Relaxed surfaces of SrLaGa3 (Cmcm)

Miller indices refer to the conventional cell with roughly a = 4.5 Å, b = 27.5 Å, c = 4.4 Å. A slab's termination, or an adsorbate's site, needn't be the most stable one. Unless it was free, the lattice is the bulk crystal's, which may come from another functional.

A (010) slab (6 Ga, 2 La and 2 Sr atoms), relaxed in RPBE:
10
Lattice="4.4033 0 0 0 4.5528 0 0 0 26.846" pbc="T T F"
Sr 1.101 0 7.837
Ga 3.302 2.276 8.894
Ga 1.101 2.276 10.265
La 3.302 0 11.545
Ga 1.101 2.276 12.788
Ga 3.302 2.276 14.058
La 1.101 0 15.301
Ga 3.302 2.276 16.581
Ga 1.101 2.276 17.952
Sr 3.302 0 19.009

A (010) slab with C added as an adsorbate (1 C, 12 Ga, 4 La and 4 Sr atoms), relaxed in RPBE with the first 14 atoms held:
21
Lattice="4.4033 4.5528 0 -4.4033 4.5528 0 0 0 26.846" pbc="T T F"
Sr -3.302 4.553 6.587
Sr 1.101 4.553 6.587
Ga -1.101 2.276 7.644
Ga -1.101 6.829 7.644
Ga 1.101 2.276 9.015
Ga 1.101 6.829 9.015
La -1.101 4.553 10.295
La 3.302 4.553 10.295
Ga 1.101 2.276 11.538
Ga 1.101 6.829 11.538
Ga -1.101 2.276 12.808
Ga -1.101 6.829 12.808
La -3.302 4.553 14.051
La 1.101 4.553 14.051
Ga -1.218 2.363 15.316
Ga -0.983 6.916 15.316
Ga 1.101 2.358 16.59
Ga 1.101 6.686 16.771
Sr -1.242 4.53 17.993
Sr 3.444 4.53 17.993
C 1.101 1.56 18.302

A (010) slab with C added as an adsorbate (1 C, 12 Ga, 4 La and 4 Sr atoms), relaxed in RPBE with the first 14 atoms held:
21
Lattice="4.4033 4.5528 0 -4.4033 4.5528 0 0 0 26.846" pbc="T T F"
Sr -3.302 4.553 6.587
Sr 1.101 4.553 6.587
Ga -1.101 2.276 7.644
Ga -1.101 6.829 7.644
Ga 1.101 2.276 9.015
Ga 1.101 6.829 9.015
La -1.101 4.553 10.295
La 3.302 4.553 10.295
Ga 1.101 2.276 11.538
Ga 1.101 6.829 11.538
Ga -1.101 2.276 12.808
Ga -1.101 6.829 12.808
La -3.302 4.553 14.051
La 1.101 4.553 14.051
Ga -1.235 2.276 15.326
Ga -0.967 6.829 15.326
Ga 1.101 2.276 16.57
Ga 1.101 6.829 16.808
Sr -1.101 4.553 18.042
Sr 3.302 4.553 18.042
C 1.101 2.276 18.461

A (010) slab with C added as an adsorbate (1 C, 12 Ga, 4 La and 4 Sr atoms), relaxed in RPBE with the first 14 atoms held:
21
Lattice="4.4033 4.5528 0 -4.4033 4.5528 0 0 0 26.846" pbc="T T F"
Sr -3.302 4.553 6.587
Sr 1.101 4.553 6.587
Ga -1.101 2.276 7.644
Ga -1.101 6.829 7.644
Ga 1.101 2.276 9.015
Ga 1.101 6.829 9.015
La -1.101 4.553 10.295
La 3.302 4.553 10.295
Ga 1.101 2.276 11.538
Ga 1.101 6.829 11.538
Ga -1.101 2.276 12.808
Ga -1.101 6.829 12.808
La -3.302 4.553 14.051
La 1.101 4.553 14.051
Ga -1.099 2.277 15.313
Ga -1.099 6.828 15.313
C -3.299 4.553 16.507
Ga 1.103 2.087 16.774
Ga 1.103 7.019 16.774
Sr -1.016 4.553 17.741
Sr 3.223 4.553 17.737

A (010) slab with H added as an adsorbate (12 Ga, 1 H, 4 La and 4 Sr atoms), relaxed in RPBE with the first 14 atoms held:
21
Lattice="4.4033 4.5528 0 -4.4033 4.5528 0 0 0 26.846" pbc="T T F"
Sr -3.302 4.553 6.587
Sr 1.101 4.553 6.587
Ga -1.101 2.276 7.644
Ga -1.101 6.829 7.644
Ga 1.101 2.276 9.015
Ga 1.101 6.829 9.015
La -1.101 4.553 10.295
La 3.302 4.553 10.295
Ga 1.101 2.276 11.538
Ga 1.101 6.829 11.538
Ga -1.101 2.276 12.808
Ga -1.101 6.829 12.808
La -3.302 4.553 14.051
La 1.101 4.553 14.051
Ga -1.169 2.247 15.321
Ga -1.033 6.8 15.321
Ga 1.101 2.452 16.537
Ga 1.1 6.912 16.76
Sr -1.158 4.638 17.689
Sr 3.359 4.638 17.689
H 1.101 1.539 18.027

A (010) slab with H added as an adsorbate (12 Ga, 1 H, 4 La and 4 Sr atoms), relaxed in RPBE with the first 14 atoms held:
21
Lattice="4.4033 4.5528 0 -4.4033 4.5528 0 0 0 26.846" pbc="T T F"
Sr -3.302 4.553 6.587
Sr 1.101 4.553 6.587
Ga -1.101 2.276 7.644
Ga -1.101 6.829 7.644
Ga 1.101 2.276 9.015
Ga 1.101 6.829 9.015
La -1.101 4.553 10.295
La 3.302 4.553 10.295
Ga 1.101 2.276 11.538
Ga 1.101 6.829 11.538
Ga -1.101 2.276 12.808
Ga -1.101 6.829 12.808
La -3.302 4.553 14.051
La 1.101 4.553 14.051
Ga -1.026 2.276 15.322
Ga -1.175 6.829 15.319
Ga 1.1 6.829 16.457
Ga 1.101 2.276 16.791
Sr 3.307 4.549 17.671
Sr -1.097 4.557 17.671
H 1.08 6.829 18.185

A (010) slab with H added as an adsorbate (12 Ga, 1 H, 4 La and 4 Sr atoms), relaxed in RPBE with the first 14 atoms held:
21
Lattice="4.4033 4.5528 0 -4.4033 4.5528 0 0 0 26.846" pbc="T T F"
Sr -3.302 4.553 6.587
Sr 1.101 4.553 6.587
Ga -1.101 2.276 7.644
Ga -1.101 6.829 7.644
Ga 1.101 2.276 9.015
Ga 1.101 6.829 9.015
La -1.101 4.553 10.295
La 3.302 4.553 10.295
Ga 1.101 2.276 11.538
Ga 1.101 6.829 11.538
Ga -1.101 2.276 12.808
Ga -1.101 6.829 12.808
La -3.302 4.553 14.051
La 1.101 4.553 14.051
Ga -1.056 2.245 15.309
Ga -1.145 6.798 15.309
H -3.302 4.07 16.55
Ga 1.101 2.36 16.715
Ga 1.101 6.827 16.719
Sr -1.147 4.584 17.716
Sr 3.349 4.584 17.716

A (010) slab with OH added as an adsorbate (12 Ga, 1 H, 4 La, 1 O and 4 Sr atoms), relaxed in RPBE with the first 14 atoms held:
22
Lattice="4.4033 4.5528 0 -4.4033 4.5528 0 0 0 26.846" pbc="T T F"
Sr -3.302 4.553 6.587
Sr 1.101 4.553 6.587
Ga -1.101 2.276 7.644
Ga -1.101 6.829 7.644
Ga 1.101 2.276 9.015
Ga 1.101 6.829 9.015
La -1.101 4.553 10.295
La 3.302 4.553 10.295
Ga 1.101 2.276 11.538
Ga 1.101 6.829 11.538
Ga -1.101 2.276 12.808
Ga -1.101 6.829 12.808
La -3.302 4.553 14.051
La 1.101 4.553 14.051
Ga -1.103 2.287 15.355
Ga -1.099 6.84 15.355
Ga 1.101 2.486 16.666
Ga 1.101 6.589 16.674
Sr -1.359 4.558 17.995
Sr 3.56 4.558 17.995
O -3.302 4.513 19.476
H -3.302 3.913 20.239

A (010) slab with OH added as an adsorbate (12 Ga, 1 H, 4 La, 1 O and 4 Sr atoms), relaxed in RPBE with the first 14 atoms held:
22
Lattice="4.4033 4.5528 0 -4.4033 4.5528 0 0 0 26.846" pbc="T T F"
Sr -3.302 4.553 6.587
Sr 1.101 4.553 6.587
Ga -1.101 2.276 7.644
Ga -1.101 6.829 7.644
Ga 1.101 2.276 9.015
Ga 1.101 6.829 9.015
La -1.101 4.553 10.295
La 3.302 4.553 10.295
Ga 1.101 2.276 11.538
Ga 1.101 6.829 11.538
Ga -1.101 2.276 12.808
Ga -1.101 6.829 12.808
La -3.302 4.553 14.051
La 1.101 4.553 14.051
Ga -1.101 2.243 15.332
Ga -1.101 6.863 15.332
Ga 1.101 2.276 16.649
Ga 1.101 6.829 16.649
Sr 3.302 4.553 17.87
Sr -1.101 4.553 18.106
O -1.101 4.553 20.276
H -1.101 4.553 21.241

A (010) slab with O added as an adsorbate (12 Ga, 4 La, 1 O and 4 Sr atoms), relaxed in RPBE with the first 14 atoms held:
21
Lattice="4.4033 4.5528 0 -4.4033 4.5528 0 0 0 26.846" pbc="T T F"
Sr -3.302 4.553 6.587
Sr 1.101 4.553 6.587
Ga -1.101 2.276 7.644
Ga -1.101 6.829 7.644
Ga 1.101 2.276 9.015
Ga 1.101 6.829 9.015
La -1.101 4.553 10.295
La 3.302 4.553 10.295
Ga 1.101 2.276 11.538
Ga 1.101 6.829 11.538
Ga -1.101 2.276 12.808
Ga -1.101 6.829 12.808
La -3.302 4.553 14.051
La 1.101 4.553 14.051
Ga -1.164 2.316 15.316
Ga -1.037 6.869 15.316
Ga 1.101 2.575 16.572
Ga 1.101 6.768 16.735
Sr -1.334 4.738 17.802
Sr 3.535 4.738 17.802
O 1.101 1.436 18.142

A (010) slab with O added as an adsorbate (12 Ga, 4 La, 1 O and 4 Sr atoms), relaxed in RPBE with the first 14 atoms held:
21
Lattice="4.4033 4.5528 0 -4.4033 4.5528 0 0 0 26.846" pbc="T T F"
Sr -3.302 4.553 6.587
Sr 1.101 4.553 6.587
Ga -1.101 2.276 7.644
Ga -1.101 6.829 7.644
Ga 1.101 2.276 9.015
Ga 1.101 6.829 9.015
La -1.101 4.553 10.295
La 3.302 4.553 10.295
Ga 1.101 2.276 11.538
Ga 1.101 6.829 11.538
Ga -1.101 2.276 12.808
Ga -1.101 6.829 12.808
La -3.302 4.553 14.051
La 1.101 4.553 14.051
Ga -1.191 2.276 15.327
Ga -1.01 6.829 15.327
Ga 1.101 2.276 16.467
Ga 1.101 6.829 16.793
Sr -1.101 4.553 17.834
Sr 3.302 4.553 17.834
O 1.101 2.276 18.337

A (010) slab with CO added as an adsorbate (1 C, 12 Ga, 4 La, 1 O and 4 Sr atoms), relaxed in RPBE with the first 14 atoms held:
22
Lattice="4.4033 4.5528 0 -4.4033 4.5528 0 0 0 26.846" pbc="T T F"
Sr -3.302 4.553 6.587
Sr 1.101 4.553 6.587
Ga -1.101 2.276 7.644
Ga -1.101 6.829 7.644
Ga 1.101 2.276 9.015
Ga 1.101 6.829 9.015
La -1.101 4.553 10.295
La 3.302 4.553 10.295
Ga 1.101 2.276 11.538
Ga 1.101 6.829 11.538
Ga -1.101 2.276 12.808
Ga -1.101 6.829 12.808
La -3.302 4.553 14.051
La 1.101 4.553 14.051
Ga -1.239 2.278 15.304
Ga -1.007 6.83 15.328
Ga 1.1 2.275 16.391
Ga 1.069 6.828 16.767
Sr -1.094 4.47 17.877
Sr 3.31 4.633 17.877
C 1.039 2.269 18.429
O -0.015 2.268 19.149

A (010) slab with CO added as an adsorbate (1 C, 12 Ga, 4 La, 1 O and 4 Sr atoms), relaxed in RPBE with the first 14 atoms held:
22
Lattice="4.4033 4.5528 0 -4.4033 4.5528 0 0 0 26.846" pbc="T T F"
Sr -3.302 4.553 6.587
Sr 1.101 4.553 6.587
Ga -1.101 2.276 7.644
Ga -1.101 6.829 7.644
Ga 1.101 2.276 9.015
Ga 1.101 6.829 9.015
La -1.101 4.553 10.295
La 3.302 4.553 10.295
Ga 1.101 2.276 11.538
Ga 1.101 6.829 11.538
Ga -1.101 2.276 12.808
Ga -1.101 6.829 12.808
La -3.302 4.553 14.051
La 1.101 4.553 14.051
Ga -1.103 2.266 15.33
Ga -1.103 6.84 15.33
Ga 1.097 2.35 16.681
Ga 1.097 6.756 16.681
Sr -1.131 4.553 17.781
Sr 3.346 4.553 17.779
C 0.918 4.553 19.521
O 1.925 4.553 20.143

A (010) slab with CO added as an adsorbate (1 C, 12 Ga, 4 La, 1 O and 4 Sr atoms), relaxed in RPBE with the first 14 atoms held:
22
Lattice="4.4033 4.5528 0 -4.4033 4.5528 0 0 0 26.846" pbc="T T F"
Sr -3.302 4.553 6.587
Sr 1.101 4.553 6.587
Ga -1.101 2.276 7.644
Ga -1.101 6.829 7.644
Ga 1.101 2.276 9.015
Ga 1.101 6.829 9.015
La -1.101 4.553 10.295
La 3.302 4.553 10.295
Ga 1.101 2.276 11.538
Ga 1.101 6.829 11.538
Ga -1.101 2.276 12.808
Ga -1.101 6.829 12.808
La -3.302 4.553 14.051
La 1.101 4.553 14.051
Ga -1.265 2.276 15.322
Ga -0.936 6.829 15.322
Ga 1.101 2.276 16.424
Ga 1.101 6.829 16.87
Sr -1.101 4.553 17.773
Sr 3.302 4.553 17.773
C 1.101 2.276 18.347
O 1.101 2.276 19.579

A (010) slab (6 Ga, 2 La and 2 Sr atoms), relaxed in r2SCAN+rVV10:
10
Lattice="4.307 0 0 0 4.4962 0 0 0 26.5852" pbc="T T F"
Sr 1.077 0 7.806
Ga 3.23 2.248 8.894
Ga 1.077 2.248 10.203
La 3.23 0 11.45
Ga 1.077 2.248 12.674
Ga 3.23 2.248 13.912
La 1.077 0 15.135
Ga 3.23 2.248 16.382
Ga 1.077 2.248 17.691
Sr 3.23 0 18.779

A (131) slab (24 Ga, 8 La and 8 Sr atoms), relaxed in r2SCAN+rVV10:
40
Lattice="6.2263 0 0 1.3559 14.358 0 0 0 25.9967" pbc="T T F"
Sr 5.884 2.878 8.002
Ga 2.859 1.879 8.087
Ga 2.806 12.098 8.36
Ga 1.141 8.131 8.509
La 5.674 13.363 8.545
La 4.148 9.302 8.753
Ga 1.215 0.15 8.853
Sr 2.698 5.395 8.852
Ga 1.057 10.511 9.167
Ga 5.793 6.365 9.269
Ga 5.751 1.004 10.683
Ga 5.675 11.199 10.971
Sr 2.704 1.928 11.183
Ga 4.209 7.147 11.183
La 2.602 12.375 11.504
La 1.127 8.324 11.715
Ga 5.739 13.523 11.845
Sr 5.884 4.388 11.855
Ga 4.28 9.463 12.078
Ga 2.777 5.347 12.241
Ga 4.252 14.274 13.756
Ga 2.749 10.158 13.919
Sr 6.016 0.874 14.142
Ga 1.29 6.097 14.152
La 5.902 11.296 14.281
La 4.427 7.245 14.493
Sr 2.969 3.334 14.814
Ga 2.82 12.473 14.814
Ga 1.354 8.421 15.025
Ga 6.148 4.259 15.313
Ga 7.462 13.255 16.727
Ga 5.972 9.11 16.829
Ga 4.458 5.112 17.144
Sr 4.331 14.225 17.145
La 2.881 10.319 17.243
La 1.355 6.258 17.452
Ga 5.888 11.489 17.487
Ga 4.223 7.523 17.637
Ga 2.814 3.384 17.91
Sr 6.016 2.384 17.995

A (151) slab (24 Ga, 8 La and 8 Sr atoms), relaxed in r2SCAN+rVV10 with the first 20 atoms held:
40
Lattice="6.2263 0 0 -1.891 15.6476 0 0 0 25.4625" pbc="T T F"
Ga 1.012 6.394 10.519
Sr 2.636 3.557 10.687
Ga 2.502 10.394 11.018
La 4.126 7.48 11.141
Ga -0.477 4.46 11.204
La -0.611 11.45 11.622
Ga 3.992 14.47 11.56
Ga 1.012 8.536 11.746
Sr 0.879 15.374 12.077
Ga 2.502 12.537 12.244
Ga 4.259 4.849 13.218
Sr 5.883 2.011 13.386
Ga -0.477 8.849 13.717
La 1.146 5.935 13.84
Ga 2.77 2.915 13.903
La 2.636 9.905 14.321
Ga 1.012 12.925 14.259
Ga 4.259 6.991 14.445
Sr 4.126 13.828 14.776
Ga -0.477 10.991 14.943
Sr -0.573 5.219 7.929
Ga 4.14 7.918 7.954
La 0.922 8.981 8.436
Ga 2.542 6.113 8.521
Ga -0.417 11.798 8.508
Ga 4.037 10.12 9.041
La 2.453 12.993 8.971
Ga 2.866 0.252 9.06
Sr 5.893 1.164 9.313
Ga -0.637 14.033 9.523
Ga 1.172 3.352 15.939
Sr 2.759 0.574 16.149
Ga 5.787 1.485 16.403
Ga 2.724 7.266 16.421
La 4.309 4.392 16.492
Ga 4.219 11.272 16.942
Ga 0.953 5.587 16.954
La -0.387 8.404 17.027
Ga 2.622 9.467 17.509
Sr 1.108 12.166 17.534

A (111) slab (24 Ga, 8 La and 8 Sr atoms), relaxed in r2SCAN+rVV10 with the first 14 atoms held:
40
Lattice="6.2263 0 0 -1.6235 13.6676 0 0 0 27.4249" pbc="T T F"
Ga -0.477 8.291 11.447
Ga -0.477 13.316 12.022
La 4.259 0.857 12.16
Ga 1.146 2.101 12.303
Ga 4.259 9.444 13.144
La 1.146 10.687 13.286
Ga 4.259 11.896 13.425
Ga -0.343 3.253 14
Sr 2.77 4.287 14.119
Sr -0.343 6.903 14.418
Ga 2.77 7.938 14.537
Ga 2.77 12.962 15.112
La 1.28 0.503 15.251
Ga 4.393 1.747 15.393
Sr 2.746 4.929 7.816
Ga -0.282 3.971 8.087
Sr -0.381 7.622 8.189
Ga 2.803 8.537 8.574
La 1.098 1.231 9.109
Ga 2.838 13.64 9.147
Ga 4.25 2.43 9.185
Ga 1.123 9.778 10.073
La 4.173 10.99 10.186
Ga 1.12 12.245 10.382
Ga 2.519 3.633 10.762
Sr -0.516 4.688 11.096
Sr 2.64 7.18 11.359
Ga 1.356 9.049 16.286
La 4.444 10.319 16.253
Ga 1.341 11.536 16.544
Ga 2.921 2.923 17.125
Sr -0.199 3.96 17.326
Sr 2.939 6.49 17.65
Ga -0.163 7.513 17.68
Ga -0.223 12.579 18.195
La 4.551 0.172 18.308
Ga 1.371 1.385 18.292
Ga 4.533 8.851 19.097
La 1.394 9.996 19.344
Ga 4.257 11.261 19.423

A (111) slab (24 Ga, 8 La and 8 Sr atoms), relaxed in r2SCAN+rVV10:
40
Lattice="6.2263 0 0 -1.6235 13.6676 0 0 0 27.1593" pbc="T T F"
Ga 4.032 10.186 8.043
La 0.926 11.384 8.083
Ga 4.281 12.6 8.31
Sr 2.557 4.989 8.64
Ga 5.744 4.029 8.911
Sr -0.601 7.589 8.978
Ga 2.484 8.584 9.125
Ga 2.57 13.651 9.845
La 0.985 1.252 9.926
Ga 4.138 2.474 10.053
Ga 0.975 9.783 10.861
La 4.101 10.982 11.174
Ga 0.99 12.261 11.185
Ga 2.534 3.659 11.672
Sr -0.511 4.703 11.943
Sr 2.657 7.254 12.125
Ga -0.448 8.276 12.309
Ga -0.52 13.323 12.84
La 4.24 0.894 13.022
Ga 1.133 2.111 13.156
Ga 4.273 9.434 14.003
La 1.166 10.651 14.137
Ga 4.302 11.888 14.319
Ga -0.373 3.268 14.85
Sr 2.748 4.291 15.034
Sr -0.31 6.841 15.216
Ga 2.872 7.886 15.488
La 1.304 0.562 15.985
Ga 2.792 12.951 15.974
Ga 4.431 1.762 16.299
Ga 1.268 9.071 17.106
La 4.42 10.292 17.233
Ga 1.212 11.561 17.314
Ga 2.922 2.96 18.035
Sr -0.219 3.956 18.181
Ga -0.338 7.516 18.249
Sr 2.849 6.556 18.519
Ga -0.499 12.612 18.849
La 4.48 0.16 19.076
Ga 1.373 1.359 19.117

A (171) slab (30 Ga, 10 La and 10 Sr atoms), relaxed in r2SCAN+rVV10 with the first 20 atoms held:
50
Lattice="6.2263 0 0 1.0883 17.4037 0 0 0 28.553" pbc="T T F"
Ga 4.527 0.866 12.065
La 2.903 3.764 12.395
Sr 4.259 11.569 12.673
Ga 1.28 6.757 12.802
Ga 2.636 14.398 12.948
Ga 6.017 4.74 13.178
Ga 1.146 12.381 13.324
Sr 4.393 7.569 13.453
La 5.749 15.375 13.731
Ga 3.037 0.869 14.061
Ga 2.636 16.324 14.492
La 6.15 1.818 14.822
Sr 1.28 9.624 15.1
Ga 4.527 4.811 15.228
Ga 5.883 12.453 15.375
Ga 3.037 2.795 15.605
Ga 4.393 10.436 15.751
Sr 1.414 5.624 15.88
La 2.77 13.429 16.158
Ga 1.146 16.327 16.488
Sr 4.007 15.446 7.832
Ga 1.423 0.769 8.277
Ga 7.116 16.324 8.496
La 4.423 1.786 8.855
Ga 3.101 4.562 9.366
Ga 1.322 2.828 9.628
La 5.965 5.686 9.994
Sr 0.987 13.594 10.202
Ga 5.564 16.378 10.526
Ga 4.494 8.538 10.551
Ga 2.881 6.624 10.711
Sr 1.297 9.4 10.939
Ga 4.092 14.378 10.91
La 2.474 17.328 11.372
Ga 5.984 2.834 11.61
Ga 5.915 14.359 16.943
La 4.288 17.269 17.181
Ga 1.581 2.815 17.643
Sr 4.376 7.793 17.614
Ga 2.792 10.568 17.842
Ga 0.109 0.815 18.027
Ga 1.179 8.655 18.002
Sr 4.686 3.599 18.351
La 5.935 11.507 18.559
Ga 4.351 14.365 18.925
Ga 2.572 12.631 19.187
La 1.25 15.407 19.698
Ga 4.783 0.869 20.057
Ga 4.25 16.424 20.276
Sr 1.666 1.747 20.721

A (100) slab (30 Ga, 10 La and 10 Sr atoms), relaxed in r2SCAN+rVV10:
50
Lattice="4.307 0 0 0 27.1577 0 0 0 24.6325" pbc="T T F"
Sr 1.077 5.576 7.727
Sr 3.23 21.582 7.727
La 3.23 1.781 8.044
La 1.077 25.377 8.044
Ga 3.23 10.319 8.245
Ga 3.23 12.933 8.221
Ga 1.077 14.224 8.221
Ga 1.077 16.839 8.245
Ga 1.077 8.975 8.265
Ga 3.23 18.182 8.265
Ga 3.23 4.448 9.87
Ga 1.077 22.71 9.87
Ga 1.077 3.088 9.969
Ga 3.23 24.07 9.969
Ga 1.077 0.619 10.136
La 1.077 11.687 10.092
La 3.23 15.47 10.092
Ga 3.23 26.539 10.136
Sr 3.23 7.873 10.188
Sr 1.077 19.285 10.188
La 3.23 1.952 12.316
Sr 1.077 5.334 12.316
Ga 1.077 9.065 12.316
Ga 3.23 10.442 12.316
Ga 3.23 12.937 12.316
Ga 1.077 14.221 12.316
Ga 1.077 16.716 12.316
Ga 3.23 18.093 12.316
Sr 3.23 21.824 12.316
La 1.077 25.205 12.316
Sr 3.23 7.873 14.445
Sr 1.077 19.285 14.445
Ga 1.077 0.619 14.496
La 1.077 11.687 14.54
La 3.23 15.47 14.54
Ga 3.23 26.539 14.496
Ga 1.077 3.088 14.664
Ga 3.23 24.07 14.664
Ga 3.23 4.448 14.763
Ga 1.077 22.71 14.763
Ga 1.077 8.975 16.367
Ga 3.23 10.319 16.387
Ga 3.23 12.933 16.412
Ga 1.077 14.224 16.412
Ga 1.077 16.839 16.387
Ga 3.23 18.182 16.367
La 3.23 1.781 16.588
La 1.077 25.377 16.588
Sr 1.077 5.576 16.905
Sr 3.23 21.582 16.905

A (110) slab (18 Ga, 6 La and 6 Sr atoms), relaxed in r2SCAN+rVV10 with the first 10 atoms held:
30
Lattice="4.307 0 0 0 13.7637 0 0 0 28.3546" pbc="T T F"
Sr 1.077 9.099 12.256
Ga 1.077 5.474 12.856
Ga 3.23 4.154 13.075
Ga 3.23 1.718 13.478
Ga 1.077 0.485 13.682
Ga 1.077 11.813 14.085
Ga 3.23 10.493 14.304
Sr 3.23 6.868 14.904
La 1.077 3.286 15.497
La 3.23 13.415 16.099
Sr 1.077 8.258 7.916
Ga 1.077 4.947 8.724
Ga 3.23 3.6 8.896
Ga 3.23 1.066 9.387
Ga 1.077 13.584 9.578
Ga 1.077 11.05 9.676
Ga 3.23 9.715 9.764
Sr 3.23 6.272 10.534
La 1.077 2.606 11.032
La 3.23 12.581 11.615
Sr 1.077 9.805 16.687
Ga 1.077 6.33 17.482
Ga 3.23 4.975 17.63
Ga 3.23 2.504 17.972
Ga 1.077 1.203 18.063
Ga 3.23 11.181 18.605
Ga 1.077 12.476 18.769
Sr 3.23 7.764 19.429
La 1.077 3.957 19.739
La 3.23 0.396 20.227

A (133) slab (48 Ga, 16 La and 16 Sr atoms), relaxed in r2SCAN+rVV10:
80
Lattice="14.1597 0 0 -6.4248 13.733 0 0 0 27.1628" pbc="T T F"
Ga 1.863 9.851 8.24
La 0.05 12.633 8.34
Sr 2.233 6.32 8.388
Ga 4.034 1.371 8.459
Ga 4.566 3.779 8.482
Sr 5.071 9.353 9.101
Ga -1.739 10.178 9.211
Ga 8.947 0.381 9.372
Ga 0.638 1.588 9.507
La -4.095 12.714 9.504
La 7.34 2.941 9.628
Sr -2.023 6.545 9.629
Ga 0.189 4.032 9.678
Ga 5.139 5.78 9.698
Ga 2.869 11.708 9.666
Ga 7.695 10.585 10.489
Ga 5.17 0.643 10.629
La 5.742 13.199 10.733
Ga 9.867 4.42 10.79
Sr 7.913 6.937 10.87
Sr 0.77 9.361 10.994
Ga 9.963 1.946 11.088
La 2.963 3.205 11.148
Ga -1.34 11.905 11.133
Ga 0.745 5.861 11.255
Ga 3.783 10.603 11.806
Ga 0.7 0.891 11.986
Ga 5.812 4.622 11.973
Sr -3.506 9.666 12.037
Sr 3.629 7.07 12.308
Ga -5.585 12.127 12.294
La 1.431 13.308 12.276
La -1.392 3.418 12.363
Ga 5.736 2.182 12.481
Ga 10.628 6.035 12.538
Ga 10.707 1.066 13.289
Sr 6.494 9.894 13.38
Ga -0.727 10.911 13.374
Ga 1.453 4.864 13.516
La -2.851 13.604 13.476
Ga 4.266 12.342 13.646
La 8.57 3.602 13.686
Ga 6.446 6.295 13.788
Sr -0.776 7.312 13.783
Ga 1.436 2.407 13.874
Ga -4.909 11.171 14.624
Ga 6.407 1.292 14.682
La 13.535 0.055 14.799
La 4.288 3.898 14.887
Ga 11.304 5.079 14.869
Sr 2.089 10.136 14.855
Sr 9.225 7.54 15.126
Ga 11.444 2.582 15.177
Ga -0.093 12.584 15.19
Ga 1.936 6.603 15.356
Ga 4.974 11.345 15.908
La 9.181 0.268 16.014
Ga 7.059 5.301 16.03
Ga 2.181 1.527 16.075
Sr 4.949 7.845 16.169
Sr -2.194 10.269 16.293
La -0.023 4.007 16.43
Ga -4.148 12.786 16.373
Ga 6.974 2.83 16.534
Ga -1.976 6.621 16.674
La 4.804 0.532 17.535
Ga 2.85 5.498 17.497
Sr 7.742 10.661 17.534
Ga 0.58 11.426 17.465
Ga 5.529 13.174 17.485
Ga 11.506 1.885 17.656
La 9.813 4.492 17.659
Ga 3.197 3.092 17.791
Ga 7.458 7.028 17.952
Sr 0.647 7.853 18.062
Ga 8.109 2.102 18.704
Ga 1.152 13.427 18.68
La 5.669 4.573 18.823
Sr 3.486 10.886 18.774
Ga 3.856 7.355 18.923

A (113) slab (48 Ga, 16 La and 16 Sr atoms), relaxed in r2SCAN+rVV10 with the first 33 atoms held:
80
Lattice="13.7637 0 0 2.2032 13.9872 0 0 0 27.6265" pbc="T T F"
Ga 14.249 8.749 11.611
Sr 5.399 0.807 11.918
Ga 5.474 7.963 11.865
Ga 9.024 0.236 12.103
Sr 9.099 7.392 12.05
La 2.552 6.255 12.418
Ga 2.453 13.438 12.357
Ga 4.888 13.054 12.481
Ga 11.079 4.912 12.853
La 13.415 11.711 12.916
Ga 13.514 4.528 12.977
Ga 4.739 3.742 13.231
Sr 6.868 10.574 13.284
Sr 8.365 3.171 13.416
Ga 10.493 10.003 13.468
Ga 1.718 9.217 13.723
La 1.817 2.035 13.784
Ga 4.154 8.834 13.847
Ga 10.344 0.692 14.219
Ga 12.78 0.308 14.343
La 12.681 7.491 14.282
Sr 6.134 6.354 14.65
Ga 6.208 13.509 14.597
Ga 9.759 5.783 14.834
Sr 9.833 12.938 14.782
Ga 0.984 4.997 15.089
La 3.286 11.802 15.15
Ga 3.42 4.613 15.213
La 11.946 3.27 15.648
Ga 11.813 10.458 15.585
Ga 14.249 10.075 15.709
Sr 5.399 2.134 16.015
Ga 5.474 9.289 15.963
Sr 7.288 13.279 7.761
Ga 10.866 11.841 8.295
Ga 3.435 9.434 8.406
Ga 4.312 11.819 8.408
La 13.652 10.369 8.931
Sr 6.729 9.288 9.063
Sr 8.455 1.666 9.221
Ga 4.667 2.078 9.229
Ga 10.494 9.28 9.195
Ga 1.668 7.855 9.531
La 1.761 0.746 9.715
Ga 4.138 7.498 9.816
Ga 12.541 13.165 10.072
Ga 15.03 12.834 10.24
La 12.631 6.197 10.299
Sr 6.091 4.945 10.407
Ga 6.052 12.194 10.432
Ga 9.794 4.335 10.717
Ga 0.836 3.494 10.959
Sr 9.554 11.711 10.959
Ga 3.335 3.281 11.067
La 3.266 10.528 11.318
La 11.883 1.922 11.547
Ga 11.804 9.129 11.451
Ga 8.943 1.515 16.244
Sr 9.102 8.72 16.262
Ga 0.272 0.798 16.415
La 2.587 7.623 16.54
Ga 2.674 0.38 16.579
La 13.445 13.038 16.668
Ga 11.136 6.286 16.895
Ga 13.623 5.998 17.079
Ga 4.781 4.91 17.325
Sr 6.816 11.926 17.546
Sr 8.428 4.513 17.643
Ga 10.818 11.286 17.739
La 1.818 3.393 17.798
Ga 4.042 10.344 17.85
Ga 15.31 10.639 17.893
Ga 10.386 1.931 18.298
La 12.69 8.698 18.272
Ga 12.88 1.705 18.459
Ga 3.889 0.988 18.702
Sr 7.978 0.087 19.095
La 3.055 13.139 19.098
Ga 13.219 11.504 19.489
Ga 11.42 0.033 19.642
